Relaxed structures from a DFT study of Al(C2H5)Cl adsorbed on Al-terminated θ-CuAl2(001)

They can include metastable forms and reference structures, such as a clean host or a free molecule. Learned potentials proposed many of the starting structures, and made any amorphous part.

A slab (Al65C2ClCu24H5), relaxed in rev-vdW-DF2 with the first 48 atoms held:
97
Lattice="12.0884 0 0 0 12.0884 0 0 0 25" pbc="T T F"
Al 3.979 0.957 6
Al 10.023 0.957 6
Al 0.957 2.065 6
Al 7.001 2.065 6
Al 5.088 3.979 6
Al 11.132 3.979 6
Al 2.065 5.088 6
Al 8.11 5.088 6
Al 3.979 7.001 6
Al 10.023 7.001 6
Al 0.957 8.11 6
Al 7.001 8.11 6
Al 5.088 10.023 6
Al 11.132 10.023 6
Al 2.065 11.132 6
Al 8.11 11.132 6
Cu 0 0 7.218
Cu 6.044 0 7.218
Cu 3.022 3.022 7.218
Cu 9.066 3.022 7.218
Cu 0 6.044 7.218
Cu 6.044 6.044 7.218
Cu 3.022 9.066 7.218
Cu 9.066 9.066 7.218
Al 2.065 0.957 8.435
Al 8.11 0.957 8.435
Al 5.088 2.065 8.435
Al 11.132 2.065 8.435
Al 0.957 3.979 8.435
Al 7.001 3.979 8.435
Al 3.979 5.088 8.435
Al 10.023 5.088 8.435
Al 2.065 7.001 8.435
Al 8.11 7.001 8.435
Al 5.088 8.11 8.435
Al 11.132 8.11 8.435
Al 0.957 10.023 8.435
Al 7.001 10.023 8.435
Al 3.979 11.132 8.435
Al 10.023 11.132 8.435
Cu 0 0 9.653
Cu 6.044 0 9.653
Cu 3.022 3.022 9.653
Cu 9.066 3.022 9.653
Cu 0 6.044 9.653
Cu 6.044 6.044 9.653
Cu 3.022 9.066 9.653
Cu 9.066 9.066 9.653
Al 10.028 0.936 10.808
Al 1.003 2.023 10.847
Al 6.998 2.079 10.825
Al 11.177 3.939 10.803
Al 5.101 3.976 10.824
Al 2.081 5.105 10.799
Al 8.128 5.106 10.809
Al 3.958 7.006 10.809
Al 10.018 6.996 10.826
Al 0.947 8.129 10.811
Al 6.961 8.155 10.803
Al 11.151 10.013 10.811
Al 5.045 10.07 10.848
Al 8.127 11.147 10.799
Al 3.95 0.928 10.869
Al 2.076 11.142 10.924
Cu 6.055 0.024 12.121
Cu 3.046 3.032 12.121
Cu 9.089 3.014 12.12
Cu 12.083 6.037 12.116
Cu 6.036 6.067 12.12
Cu 2.996 9.1 12.145
Cu 9.059 9.061 12.116
Cu 0.034 12.062 12.144
Al 8.186 0.904 13.095
Al 5.17 2.148 13.087
Al 11.154 2.086 13.099
Al 0.944 3.989 13.098
Al 7.016 3.994 13.117
Al 9.988 5.115 13.089
Al 3.926 5.164 13.095
Al 2.05 7.013 13.128
Al 8.137 6.967 13.089
Al 5.108 8.132 13.1
Al 11.202 8.18 13.062
Al 7.011 10.01 13.098
Al 10.035 11.116 13.128
Al 0.954 10.021 13.322
Al 1.793 1.295 13.415
Al 4.318 10.861 13.417
Al 2.945 12.014 15.31
Cl 1.315 10.38 15.655
H 5.518 1.386 16.379
H 4.215 2.588 16.384
C 4.622 1.719 16.928
C 3.584 0.595 17.059
H 2.708 0.944 17.633
H 4.004 11.835 17.627
H 4.965 2.086 17.91

A slab (Al65C2ClCu24H5), relaxed in rev-vdW-DF2 with the first 48 atoms held:
97
Lattice="12.0884 0 0 0 12.0884 0 0 0 25" pbc="T T F"
Al 3.979 0.957 6
Al 10.023 0.957 6
Al 0.957 2.065 6
Al 7.001 2.065 6
Al 5.088 3.979 6
Al 11.132 3.979 6
Al 2.065 5.088 6
Al 8.11 5.088 6
Al 3.979 7.001 6
Al 10.023 7.001 6
Al 0.957 8.11 6
Al 7.001 8.11 6
Al 5.088 10.023 6
Al 11.132 10.023 6
Al 2.065 11.132 6
Al 8.11 11.132 6
Cu 0 0 7.218
Cu 6.044 0 7.218
Cu 3.022 3.022 7.218
Cu 9.066 3.022 7.218
Cu 0 6.044 7.218
Cu 6.044 6.044 7.218
Cu 3.022 9.066 7.218
Cu 9.066 9.066 7.218
Al 2.065 0.957 8.435
Al 8.11 0.957 8.435
Al 5.088 2.065 8.435
Al 11.132 2.065 8.435
Al 0.957 3.979 8.435
Al 7.001 3.979 8.435
Al 3.979 5.088 8.435
Al 10.023 5.088 8.435
Al 2.065 7.001 8.435
Al 8.11 7.001 8.435
Al 5.088 8.11 8.435
Al 11.132 8.11 8.435
Al 0.957 10.023 8.435
Al 7.001 10.023 8.435
Al 3.979 11.132 8.435
Al 10.023 11.132 8.435
Cu 0 0 9.653
Cu 6.044 0 9.653
Cu 3.022 3.022 9.653
Cu 9.066 3.022 9.653
Cu 0 6.044 9.653
Cu 6.044 6.044 9.653
Cu 3.022 9.066 9.653
Cu 9.066 9.066 9.653
Al 10.003 0.947 10.801
Al 6.974 2.066 10.804
Al 11.147 3.956 10.791
Al 2.057 5.099 10.813
Al 8.115 5.091 10.819
Al 3.96 7.003 10.777
Al 10.007 6.991 10.82
Al 0.943 8.138 10.792
Al 6.991 8.116 10.818
Al 5.097 10.013 10.813
Al 11.14 10.022 10.825
Al 8.117 11.139 10.824
Al 2.1 11.167 10.774
Al 3.994 0.982 10.861
Al 0.967 2.062 10.875
Al 5.073 3.942 10.855
Cu 12.069 0.01 12.123
Cu 9.041 3.026 12.099
Cu 6.054 6.022 12.124
Cu 12.077 6.073 12.111
Cu 3.035 9.089 12.091
Cu 9.076 9.065 12.135
Cu 6.058 12.049 12.116
Cu 2.983 3.023 12.227
Al 3.873 5.307 13.012
Al 8.102 0.967 13.12
Al 11.089 2.089 13.1
Al 6.913 3.872 13.056
Al 0.817 3.986 13.106
Al 10.017 5.085 13.109
Al 8.161 6.945 13.101
Al 1.997 7.105 13.136
Al 5.087 8.104 13.107
Al 11.204 8.189 13.084
Al 6.959 9.939 13.1
Al 0.987 10.045 13.104
Al 3.935 11.18 13.067
Al 9.956 11.196 13.092
Al 1.999 0.832 13.25
Al 5.133 1.881 13.317
Al 3.239 3.026 14.729
Cl 1.762 1.41 15.572
H 1.8 5.625 15.984
H 4.261 4.976 16.076
C 3.468 4.239 16.291
C 2.186 4.939 16.757
H 1.386 4.217 16.983
H 3.867 3.588 17.091
H 2.357 5.537 17.666

A slab (Al65C2ClCu24H5), relaxed in rev-vdW-DF2 with the first 48 atoms held:
97
Lattice="12.0884 0 0 0 12.0884 0 0 0 25" pbc="T T F"
Al 3.979 0.957 6
Al 10.023 0.957 6
Al 0.957 2.065 6
Al 7.001 2.065 6
Al 5.088 3.979 6
Al 11.132 3.979 6
Al 2.065 5.088 6
Al 8.11 5.088 6
Al 3.979 7.001 6
Al 10.023 7.001 6
Al 0.957 8.11 6
Al 7.001 8.11 6
Al 5.088 10.023 6
Al 11.132 10.023 6
Al 2.065 11.132 6
Al 8.11 11.132 6
Cu 0 0 7.218
Cu 6.044 0 7.218
Cu 3.022 3.022 7.218
Cu 9.066 3.022 7.218
Cu 0 6.044 7.218
Cu 6.044 6.044 7.218
Cu 3.022 9.066 7.218
Cu 9.066 9.066 7.218
Al 2.065 0.957 8.435
Al 8.11 0.957 8.435
Al 5.088 2.065 8.435
Al 11.132 2.065 8.435
Al 0.957 3.979 8.435
Al 7.001 3.979 8.435
Al 3.979 5.088 8.435
Al 10.023 5.088 8.435
Al 2.065 7.001 8.435
Al 8.11 7.001 8.435
Al 5.088 8.11 8.435
Al 11.132 8.11 8.435
Al 0.957 10.023 8.435
Al 7.001 10.023 8.435
Al 3.979 11.132 8.435
Al 10.023 11.132 8.435
Cu 0 0 9.653
Cu 6.044 0 9.653
Cu 3.022 3.022 9.653
Cu 9.066 3.022 9.653
Cu 0 6.044 9.653
Cu 6.044 6.044 9.653
Cu 3.022 9.066 9.653
Cu 9.066 9.066 9.653
Al 10.002 0.946 10.81
Al 4.021 1.004 10.849
Al 0.938 2.08 10.797
Al 11.126 3.958 10.808
Al 8.066 5.049 10.842
Al 2.068 5.099 10.827
Al 3.965 6.998 10.827
Al 9.98 6.963 10.803
Al 0.937 8.129 10.808
Al 6.986 8.129 10.798
Al 5.108 10.03 10.809
Al 11.135 10.018 10.828
Al 2.104 11.176 10.802
Al 8.117 11.152 10.81
Al 6.99 2.077 10.924
Al 5.115 3.952 10.87
Cu 6.068 0.037 12.146
Cu 3.01 3.043 12.121
Cu 9.034 2.995 12.14
Cu 12.064 6.035 12.12
Cu 6.019 6.059 12.118
Cu 3.03 9.087 12.12
Cu 9.071 9.059 12.117
Cu 0.003 12.081 12.116
Al 2.048 0.941 13.096
Al 11.116 2.049 13.128
Al 0.878 3.923 13.094
Al 9.997 5.107 13.1
Al 3.898 5.166 13.095
Al 2.05 7.014 13.116
Al 8.122 7.008 13.097
Al 11.166 8.137 13.09
Al 5.145 8.191 13.093
Al 0.929 9.988 13.09
Al 7.019 10.041 13.131
Al 3.955 11.15 13.099
Al 9.942 11.208 13.061
Al 8.103 0.965 13.332
Al 4.728 1.775 13.431
Al 7.259 4.304 13.392
Al 6.084 2.967 15.298
Cl 7.744 1.351 15.657
H 4.619 4.289 16.896
C 5.544 3.705 17.052
H 6.887 5.44 17.08
H 5.264 2.865 17.711
C 6.623 4.578 17.713
H 7.551 4.011 17.888
H 6.293 4.974 18.687

A slab (Al65C2ClCu24H5), relaxed in rev-vdW-DF2 with the first 48 atoms held:
97
Lattice="12.0884 0 0 0 12.0884 0 0 0 25" pbc="T T F"
Al 3.979 0.957 6
Al 10.023 0.957 6
Al 0.957 2.065 6
Al 7.001 2.065 6
Al 5.088 3.979 6
Al 11.132 3.979 6
Al 2.065 5.088 6
Al 8.11 5.088 6
Al 3.979 7.001 6
Al 10.023 7.001 6
Al 0.957 8.11 6
Al 7.001 8.11 6
Al 5.088 10.023 6
Al 11.132 10.023 6
Al 2.065 11.132 6
Al 8.11 11.132 6
Cu 0 0 7.218
Cu 6.044 0 7.218
Cu 3.022 3.022 7.218
Cu 9.066 3.022 7.218
Cu 0 6.044 7.218
Cu 6.044 6.044 7.218
Cu 3.022 9.066 7.218
Cu 9.066 9.066 7.218
Al 2.065 0.957 8.435
Al 8.11 0.957 8.435
Al 5.088 2.065 8.435
Al 11.132 2.065 8.435
Al 0.957 3.979 8.435
Al 7.001 3.979 8.435
Al 3.979 5.088 8.435
Al 10.023 5.088 8.435
Al 2.065 7.001 8.435
Al 8.11 7.001 8.435
Al 5.088 8.11 8.435
Al 11.132 8.11 8.435
Al 0.957 10.023 8.435
Al 7.001 10.023 8.435
Al 3.979 11.132 8.435
Al 10.023 11.132 8.435
Cu 0 0 9.653
Cu 6.044 0 9.653
Cu 3.022 3.022 9.653
Cu 9.066 3.022 9.653
Cu 0 6.044 9.653
Cu 6.044 6.044 9.653
Cu 3.022 9.066 9.653
Cu 9.066 9.066 9.653
Al 3.967 0.953 10.825
Al 10.013 0.954 10.81
Al 6.987 2.069 10.803
Al 5.09 3.95 10.825
Al 11.159 3.965 10.802
Al 8.126 5.098 10.806
Al 3.936 6.982 10.765
Al 10.006 6.997 10.827
Al 0.938 8.139 10.793
Al 6.991 8.125 10.814
Al 5.091 10.016 10.813
Al 11.14 10.03 10.822
Al 8.118 11.144 10.818
Al 2.083 11.153 10.783
Al 0.98 2.079 10.905
Al 2.021 5.056 10.873
Cu 12.078 0.03 12.131
Cu 9.05 3.02 12.096
Cu 6.062 6.04 12.105
Cu 12.051 6.097 12.106
Cu 3.02 9.056 12.096
Cu 9.066 9.07 12.134
Cu 6.04 12.073 12.121
Cu 3.007 2.993 12.239
Al 3.922 5.281 13.001
Al 8.11 0.951 13.11
Al 5.147 2.054 13.146
Al 11.151 2.162 13.062
Al 6.976 3.94 13.086
Al 10.009 5.075 13.12
Al 8.161 6.944 13.094
Al 1.999 7.049 13.131
Al 5.1 8.116 13.085
Al 11.196 8.221 13.086
Al 6.955 9.969 13.097
Al 0.989 10.059 13.116
Al 3.932 11.151 13.062
Al 9.969 11.188 13.1
Al 2.035 0.835 13.266
Al 0.818 4.168 13.325
Al 2.816 3.322 14.768
Cl 1.797 1.335 15.566
H 5.489 5.071 15.652
H 4.068 5.949 16.248
C 3.888 3.768 16.39
C 4.7 5.064 16.424
H 4.54 2.896 16.575
H 3.14 3.761 17.204
H 5.201 5.205 17.396

A slab (Al65C2ClCu24H5), relaxed in rev-vdW-DF2 with the first 48 atoms held:
97
Lattice="12.0884 0 0 0 12.0884 0 0 0 25" pbc="T T F"
Al 3.979 0.957 6
Al 10.023 0.957 6
Al 0.957 2.065 6
Al 7.001 2.065 6
Al 5.088 3.979 6
Al 11.132 3.979 6
Al 2.065 5.088 6
Al 8.11 5.088 6
Al 3.979 7.001 6
Al 10.023 7.001 6
Al 0.957 8.11 6
Al 7.001 8.11 6
Al 5.088 10.023 6
Al 11.132 10.023 6
Al 2.065 11.132 6
Al 8.11 11.132 6
Cu 0 0 7.218
Cu 6.044 0 7.218
Cu 3.022 3.022 7.218
Cu 9.066 3.022 7.218
Cu 0 6.044 7.218
Cu 6.044 6.044 7.218
Cu 3.022 9.066 7.218
Cu 9.066 9.066 7.218
Al 2.065 0.957 8.435
Al 8.11 0.957 8.435
Al 5.088 2.065 8.435
Al 11.132 2.065 8.435
Al 0.957 3.979 8.435
Al 7.001 3.979 8.435
Al 3.979 5.088 8.435
Al 10.023 5.088 8.435
Al 2.065 7.001 8.435
Al 8.11 7.001 8.435
Al 5.088 8.11 8.435
Al 11.132 8.11 8.435
Al 0.957 10.023 8.435
Al 7.001 10.023 8.435
Al 3.979 11.132 8.435
Al 10.023 11.132 8.435
Cu 0 0 9.653
Cu 6.044 0 9.653
Cu 3.022 3.022 9.653
Cu 9.066 3.022 9.653
Cu 0 6.044 9.653
Cu 6.044 6.044 9.653
Cu 3.022 9.066 9.653
Cu 9.066 9.066 9.653
Al 3.934 0.917 10.802
Al 10.012 0.954 10.828
Al 0.942 2.084 10.797
Al 6.982 2.085 10.808
Al 5.092 3.975 10.828
Al 11.152 3.984 10.808
Al 2.076 5.109 10.81
Al 8.148 5.131 10.803
Al 3.959 6.993 10.811
Al 10.062 7.045 10.842
Al 6.981 8.125 10.798
Al 5.081 10.002 10.808
Al 2.017 11.089 10.849
Al 8.113 11.145 10.827
Al 0.945 8.121 10.924
Al 11.159 9.996 10.87
Cu 12.067 0.011 12.122
Cu 3.03 3.019 12.116
Cu 9.075 3.046 12.12
Cu 6.052 6.039 12.117
Cu 0.028 6.076 12.14
Cu 2.985 9.043 12.146
Cu 9.052 9.091 12.119
Cu 6.024 12.081 12.12
Al 2.081 0.974 13.096
Al 8.097 0.972 13.115
Al 5.123 2.093 13.089
Al 11.187 2.144 13.094
Al 6.974 3.944 13.09
Al 0.974 3.994 13.128
Al 10.004 5.114 13.1
Al 3.904 5.167 13.061
Al 8.103 6.988 13.097
Al 5.069 8.091 13.131
Al 6.92 9.966 13.093
Al 3.961 11.155 13.099
Al 9.945 11.212 13.095
Al 2.059 7.006 13.33
Al 10.807 7.852 13.393
Al 1.246 10.382 13.432
Al 0.057 9.022 15.3
Cl 1.677 7.365 15.654
H 10.794 10.454 16.904
H 9.728 8.147 17.122
C 11.412 9.552 17.059
C 10.588 8.449 17.741
H 0.161 9.867 17.706
H 11.189 7.544 17.92
H 10.191 8.774 18.717
